Relaxed structures: P4mm BaTiO3(110) on P63/mmc AgAlO2(10-10)

3 cells of BaTiO3(110) on 2 of AgAlO2(10-10), with [1-10] along [1-210]; the film is strained by +2.1% and +0.9% in the plane and +0.3% along its normal. The learned potential PET-MAD placed the film on the substrate, for up to three pairs of terminations. DFT then relaxed up to 6 Å on each side of the interface, with the rest of the substrate held and the rest of the film rigid, and the same atoms of each slab alone.

The interface (32 Ag, 32 Al, 21 Ba, 127 O and 21 Ti atoms), relaxed in r2SCAN+rVV10:
233
Lattice="5.7384 0 0 0 12.2236 0 0 0 53.76" pbc="T T F"
Ag 0.002 3.053 6.974
Ag 2.872 3.053 6.974
O 2.868 0.948 7.155
O 5.737 0.948 7.155
O 2.867 5.158 7.155
O 5.737 5.158 7.155
Al 1.434 0.211 7.992
Al 4.303 0.211 7.992
Al 1.434 5.895 7.992
Al 4.303 5.895 7.992
O 2.868 7.041 8.694
O 5.737 7.041 8.694
Ag 0.001 9.167 8.696
Ag 2.87 9.167 8.696
O 2.868 11.29 8.695
O 5.737 11.29 8.695
Ag 1.435 3.055 9.572
Ag 4.304 3.055 9.572
O 1.435 0.957 9.681
O 4.304 0.957 9.681
O 1.434 5.152 9.681
O 4.303 5.152 9.681
Al 0 6.134 10.444
Al 2.869 6.134 10.444
Al 0 12.2 10.445
Al 2.869 12.2 10.445
Ag 1.436 9.167 11.231
Ag 4.305 9.167 11.231
O 1.435 7.079 11.26
O 4.304 7.079 11.26
O 1.434 11.254 11.261
O 4.303 11.254 11.261
O 0 0.942 12.102
O 2.869 0.942 12.102
Ag 0.001 3.056 12.078
Ag 2.87 3.056 12.078
O 0 5.169 12.102
O 2.869 5.169 12.102
Al 1.435 0 12.923
Al 4.304 0 12.923
Al 1.435 6.112 12.923
Al 4.304 6.112 12.923
O 0 7.065 13.751
O 2.869 7.065 13.751
Ag 0 9.168 13.751
Ag 2.869 9.168 13.751
O 0 11.27 13.751
O 2.869 11.27 13.751
O 1.435 0.954 14.579
O 4.304 0.954 14.579
Ag 1.435 3.056 14.579
Ag 4.304 3.056 14.579
O 1.435 5.158 14.579
O 4.304 5.158 14.579
Al 0 0 15.408
Al 2.869 0 15.408
Al 0 6.112 15.408
Al 2.869 6.112 15.408
O 1.435 7.065 16.236
O 4.304 7.065 16.236
Ag 1.435 9.168 16.236
Ag 4.304 9.168 16.236
O 1.435 11.27 16.236
O 4.304 11.27 16.236
O 0 0.954 17.064
O 2.869 0.954 17.064
Ag 0 3.056 17.064
Ag 2.869 3.056 17.064
O 0 5.158 17.064
O 2.869 5.158 17.064
Al 1.435 0 17.892
Al 4.304 0 17.892
Al 1.435 6.112 17.892
Al 4.304 6.112 17.892
O 0 7.065 18.721
O 2.869 7.065 18.721
Ag 0 9.168 18.721
Ag 2.869 9.168 18.721
O 0 11.27 18.721
O 2.869 11.27 18.721
O 1.435 0.954 19.549
O 4.304 0.954 19.549
Ag 1.435 3.056 19.549
Ag 4.304 3.056 19.549
O 1.435 5.158 19.549
O 4.304 5.158 19.549
Al 0 0 20.377
Al 2.869 0 20.377
Al 0 6.112 20.377
Al 2.869 6.112 20.377
O 1.444 7.058 21.204
O 4.3 7.058 21.201
Ag 1.441 9.168 21.177
Ag 4.294 9.168 21.16
O 1.44 11.278 21.202
O 4.295 11.278 21.199
O 2.867 0.97 22.043
O 5.734 0.971 22.042
O 0.003 5.147 22.049
Ag 2.872 3.059 22.079
Ag 5.735 3.059 22.07
O 2.875 5.147 22.05
Al 1.453 0.021 22.865
Al 4.277 0.021 22.863
Al 1.464 6.097 22.873
Al 4.289 6.098 22.871
O 0.006 7.077 23.59
Ag 2.894 9.173 23.628
Ag 5.702 9.172 23.567
O 5.729 11.267 23.582
O 2.884 7.047 23.716
O 2.871 11.299 23.709
O 1.406 0.981 24.579
O 4.312 0.97 24.609
Ag 1.418 3.062 24.611
O 1.423 5.143 24.596
O 4.331 5.158 24.619
Ag 4.312 3.064 24.657
Al 0.009 6.303 25.219
Al 5.724 12.048 25.204
Al 2.873 0.015 25.533
Al 2.898 6.112 25.544
Ag 1.362 9.173 25.872
O 1.398 7.042 26.114
O 1.373 11.301 26.088
O 4.405 7.064 26.168
Ag 4.319 9.177 26.18
O 4.381 11.294 26.16
O 2.752 1.037 27.224
O 2.827 5.092 27.238
O 2.358 9.229 27.884
Ba 1.042 3.179 28.48
Ba 0.884 7.237 28.615
Ba 0.896 11.325 28.58
Ti 3.639 1.151 28.793
O 3.979 2.979 28.756
Ti 3.659 5.331 28.826
O 3.809 7.15 28.988
O 3.853 11.246 29.004
Ti 3.619 9.39 29.058
O 5.341 5.095 29.977
O 2.326 1.146 30.069
O 5.335 1.08 30.053
O 2.345 5.056 30.063
O 5.445 9.217 30.064
O 2.491 9.265 30.477
Ti 0.775 1.233 31.491
O 0.928 3.076 31.511
Ba 3.749 3.171 31.528
Ti 0.783 5.25 31.493
O 0.932 7.067 31.52
Ba 3.754 7.232 31.637
Ti 0.817 9.412 31.554
O 0.918 11.25 31.569
Ba 3.748 11.392 31.635
O 5.259 1.111 32.893
O 5.246 5.128 32.868
O 5.23 9.226 32.91
O 2.399 1.105 32.974
O 2.4 5.146 32.972
O 2.339 9.229 33.065
Ti 3.638 1.213 34.368
O 3.809 3.065 34.37
Ba 0.853 3.186 34.367
Ti 3.638 5.287 34.368
O 3.809 7.14 34.37
Ba 0.853 7.261 34.367
Ti 3.638 9.362 34.368
O 3.809 11.214 34.37
Ba 0.853 11.335 34.367
O 2.395 1.082 35.755
O 5.264 1.083 35.806
O 2.395 5.157 35.755
O 5.264 5.157 35.806
O 2.395 9.231 35.755
O 5.264 9.232 35.806
Ti 0.769 1.213 37.188
O 0.94 3.065 37.19
Ba 3.722 3.186 37.187
Ti 0.769 5.287 37.188
O 0.94 7.14 37.19
Ba 3.722 7.261 37.187
Ti 0.769 9.362 37.188
O 0.94 11.214 37.19
Ba 3.722 11.335 37.187
O 2.394 1.083 38.625
O 5.264 1.082 38.575
O 2.394 5.157 38.625
O 5.264 5.157 38.575
O 2.394 9.232 38.625
O 5.264 9.231 38.575
Ti 3.638 1.213 40.008
O 3.809 3.065 40.009
Ba 0.853 3.186 40.007
Ti 3.638 5.287 40.008
O 3.809 7.14 40.009
Ba 0.853 7.261 40.007
Ti 3.638 9.362 40.008
O 3.809 11.214 40.009
Ba 0.853 11.335 40.007
O 2.395 1.082 41.395
O 5.264 1.083 41.445
O 2.395 5.157 41.395
O 5.264 5.157 41.445
O 2.395 9.231 41.395
O 5.264 9.232 41.445
O 0.914 3.066 42.849
Ba 3.75 3.185 42.786
O 0.914 7.141 42.849
Ba 3.75 7.259 42.786
O 0.914 11.215 42.849
Ba 3.75 11.334 42.786
Ti 0.778 1.218 42.855
Ti 0.778 5.293 42.855
Ti 0.778 9.367 42.855
O 2.407 1.09 44.12
O 2.407 5.164 44.12
O 2.407 9.239 44.12
O 5.367 1.07 44.32
O 5.367 5.145 44.32
O 5.367 9.219 44.32
Ti 3.53 1.183 45.534
Ti 3.53 5.258 45.534
Ti 3.53 9.332 45.534
O 3.889 3.082 45.603
O 3.889 7.156 45.603
O 3.889 11.231 45.603
Ba 0.898 3.174 45.763
Ba 0.898 7.248 45.763
Ba 0.898 11.323 45.763
O 2.33 1.085 46.784
O 2.33 5.16 46.784
O 2.33 9.234 46.784

The strained slab of P4mm BaTiO3(110) alone (21 Ba, 63 O and 21 Ti atoms), relaxed in r2SCAN+rVV10:
105
Lattice="5.7384 0 0 0 12.2236 0 0 0 33.6" pbc="T T F"
O 2.305 1.1 7.22
O 2.307 5.174 7.219
O 2.305 9.249 7.22
Ba 0.902 3.178 8.243
Ba 0.902 7.252 8.244
Ba 0.902 11.327 8.244
O 3.874 3.097 8.398
O 3.874 7.172 8.398
O 3.874 11.247 8.398
Ti 3.523 1.18 8.454
Ti 3.524 5.255 8.454
Ti 3.523 9.329 8.454
O 5.365 1.085 9.659
O 5.364 5.16 9.659
O 5.364 9.234 9.659
O 2.408 1.102 9.877
O 2.408 5.177 9.876
O 2.408 9.252 9.876
Ti 0.769 1.229 11.136
O 0.91 3.079 11.134
Ti 0.768 5.303 11.135
O 0.91 7.154 11.134
Ti 0.768 9.378 11.136
O 0.91 11.228 11.134
Ba 3.741 3.19 11.195
Ba 3.741 7.265 11.195
Ba 3.741 11.339 11.195
O 5.23 1.093 12.509
O 5.23 5.167 12.509
O 5.23 9.242 12.509
O 2.366 1.095 12.618
O 2.366 5.17 12.618
O 2.366 9.244 12.618
Ti 3.627 1.223 13.98
O 3.799 3.075 13.982
Ba 0.843 3.196 13.979
Ti 3.627 5.297 13.98
O 3.799 7.149 13.982
Ba 0.843 7.271 13.979
Ti 3.627 9.372 13.98
O 3.799 11.224 13.982
Ba 0.843 11.345 13.979
O 2.384 1.092 15.367
O 5.253 1.092 15.417
O 2.384 5.167 15.367
O 5.253 5.167 15.417
O 2.384 9.241 15.367
O 5.253 9.241 15.417
Ti 0.758 1.223 16.799
O 0.93 3.075 16.802
Ba 3.712 3.196 16.799
Ti 0.758 5.297 16.799
O 0.93 7.149 16.802
Ba 3.712 7.271 16.799
Ti 0.758 9.372 16.799
O 0.93 11.224 16.802
Ba 3.712 11.345 16.799
O 2.384 1.092 18.237
O 5.253 1.092 18.187
O 2.384 5.167 18.237
O 5.253 5.167 18.187
O 2.384 9.241 18.237
O 5.253 9.241 18.187
Ti 3.627 1.223 19.619
O 3.799 3.075 19.621
Ba 0.843 3.196 19.619
Ti 3.627 5.297 19.619
O 3.799 7.149 19.621
Ba 0.843 7.271 19.619
Ti 3.627 9.372 19.619
O 3.799 11.224 19.621
Ba 0.843 11.345 19.619
O 2.384 1.092 21.006
O 2.384 5.167 21.006
O 2.384 9.241 21.006
O 5.253 1.092 21.057
O 5.253 5.167 21.057
O 5.253 9.241 21.057
Ba 3.739 3.195 22.397
Ba 3.739 7.269 22.397
Ba 3.739 11.344 22.397
Ti 0.768 1.228 22.466
O 0.904 3.076 22.461
Ti 0.768 5.302 22.466
O 0.904 7.15 22.461
Ti 0.768 9.377 22.466
O 0.904 11.225 22.461
O 2.396 1.099 23.731
O 2.396 5.174 23.731
O 2.396 9.248 23.731
O 5.356 1.08 23.932
O 5.356 5.154 23.932
O 5.356 9.229 23.932
Ti 3.52 1.193 25.146
Ti 3.52 5.268 25.146
Ti 3.52 9.342 25.146
O 3.879 3.092 25.215
O 3.879 7.166 25.215
O 3.879 11.241 25.215
Ba 0.888 3.184 25.375
Ba 0.888 7.258 25.375
Ba 0.888 11.333 25.375
O 2.32 1.095 26.396
O 2.32 5.17 26.396
O 2.32 9.244 26.396
